Relaxed structures: Zn(0001) on ZnO(10−10) (wurtzite structure)

The metal film is strained to fit the substrate, and the learned potential PET-MAD placed it. DFT then relaxed the substrate's upper half and the film's two nearest planes, with the rest of the film rigid.

The strained film alone (48 Zn atoms), relaxed in r2SCAN+rVV10:
48
Lattice="0 5.1955 0 -12.9007 0 0 0 0 27.5907" pbc="T T F"
Zn -2.256 0.395 14.45
Zn -10.845 0.401 14.453
Zn -6.55 0.397 14.473
Zn -8.694 1.701 14.454
Zn -4.4 1.692 14.466
Zn -0.101 1.7 14.46
Zn -10.852 2.994 14.458
Zn -6.551 2.991 14.463
Zn -2.251 2.995 14.462
Zn -8.701 4.295 14.467
Zn -4.403 4.288 14.475
Zn -0.101 4.29 14.5
Zn -12.312 0.386 16.916
Zn -8.016 0.385 16.905
Zn -3.714 0.385 16.92
Zn -10.167 1.681 16.884
Zn -5.865 1.684 16.916
Zn -1.565 1.678 16.874
Zn -12.315 2.983 16.91
Zn -8.015 2.982 16.926
Zn -3.713 2.983 16.907
Zn -10.165 4.283 16.91
Zn -5.863 4.283 16.903
Zn -1.565 4.282 16.918
Zn -10.865 0.391 19.316
Zn -6.565 0.391 19.316
Zn -2.264 0.391 19.316
Zn -8.715 1.689 19.316
Zn -4.415 1.689 19.316
Zn -0.114 1.689 19.316
Zn -10.865 2.988 19.316
Zn -6.565 2.988 19.316
Zn -2.264 2.988 19.316
Zn -8.715 4.287 19.316
Zn -4.415 4.287 19.316
Zn -0.114 4.287 19.316
Zn -12.298 0.391 21.686
Zn -7.998 0.391 21.686
Zn -3.698 0.391 21.686
Zn -10.148 1.689 21.686
Zn -5.848 1.689 21.686
Zn -1.548 1.689 21.686
Zn -12.298 2.988 21.686
Zn -7.998 2.988 21.686
Zn -3.698 2.988 21.686
Zn -10.148 4.287 21.686
Zn -5.848 4.287 21.686
Zn -1.548 4.287 21.686

The substrate's slab alone (24 O and 24 Zn atoms), relaxed in r2SCAN+rVV10:
48
Lattice="0 5.1955 0 -12.9007 0 0 0 0 27.5907" pbc="T T F"
O -9.675 1.986 5.5
O -6.45 1.986 5.5
O -3.225 1.986 5.5
O 0 1.986 5.5
Zn -9.678 0.167 5.771
Zn -6.453 0.167 5.771
Zn -3.228 0.167 5.771
Zn -0.003 0.167 5.771
Zn -11.287 2.583 6.318
Zn -8.062 2.583 6.318
Zn -4.837 2.583 6.318
Zn -1.612 2.583 6.318
O -11.291 4.55 6.381
O -8.066 4.55 6.381
O -4.84 4.55 6.381
O -1.615 4.55 6.381
Zn -11.288 0.002 8.28
Zn -8.063 0.002 8.28
Zn -4.838 0.002 8.28
Zn -1.613 0.002 8.28
O -11.288 1.973 8.28
O -8.063 1.973 8.28
O -4.838 1.973 8.28
O -1.613 1.973 8.28
Zn -9.677 2.618 9.129
Zn -6.452 2.618 9.129
Zn -3.226 2.618 9.129
Zn -0.001 2.618 9.129
O -9.676 4.583 9.18
O -6.451 4.583 9.18
O -3.226 4.583 9.18
O -0.001 4.583 9.18
O -9.675 1.987 11.044
O -6.45 1.987 11.044
O -3.225 1.987 11.044
O 0 1.987 11.044
Zn -9.676 0.02 11.136
Zn -6.451 0.02 11.136
Zn -3.226 0.02 11.136
Zn -0.001 0.02 11.136
Zn -11.288 2.797 11.659
Zn -8.063 2.797 11.659
Zn -4.838 2.797 11.659
Zn -1.612 2.797 11.659
O -11.289 4.617 11.956
O -8.064 4.617 11.956
O -4.838 4.617 11.956
O -1.613 4.617 11.956

The strained film alone (48 Zn atoms), relaxed in r2SCAN+rVV10:
48
Lattice="0 5.1955 0 -12.9007 0 0 0 0 27.5907" pbc="T T F"
Zn -10.232 0.21 14.093
Zn -5.932 0.21 14.093
Zn -1.632 0.21 14.093
Zn -12.382 1.509 14.093
Zn -8.082 1.509 14.093
Zn -3.782 1.509 14.093
Zn -10.232 2.808 14.093
Zn -5.932 2.808 14.093
Zn -1.632 2.808 14.093
Zn -12.383 4.106 14.093
Zn -8.082 4.106 14.093
Zn -3.782 4.106 14.093
Zn -11.696 0.209 16.573
Zn -7.396 0.209 16.573
Zn -3.096 0.209 16.573
Zn -9.546 1.507 16.573
Zn -5.246 1.507 16.573
Zn -0.945 1.507 16.573
Zn -11.696 2.806 16.573
Zn -7.396 2.806 16.573
Zn -3.096 2.806 16.573
Zn -9.546 4.105 16.573
Zn -5.246 4.105 16.573
Zn -0.945 4.105 16.573
Zn -10.247 0.213 18.986
Zn -5.947 0.213 18.986
Zn -1.647 0.213 18.986
Zn -12.397 1.512 18.986
Zn -8.097 1.512 18.986
Zn -3.797 1.512 18.986
Zn -10.247 2.811 18.986
Zn -5.947 2.811 18.986
Zn -1.647 2.811 18.986
Zn -12.397 4.109 18.986
Zn -8.097 4.109 18.986
Zn -3.797 4.109 18.986
Zn -11.68 0.213 21.356
Zn -7.38 0.213 21.356
Zn -3.08 0.213 21.356
Zn -9.53 1.512 21.356
Zn -5.23 1.512 21.356
Zn -0.93 1.512 21.356
Zn -11.68 2.811 21.356
Zn -7.38 2.811 21.356
Zn -3.08 2.811 21.356
Zn -9.53 4.109 21.356
Zn -5.23 4.109 21.356
Zn -0.93 4.109 21.356
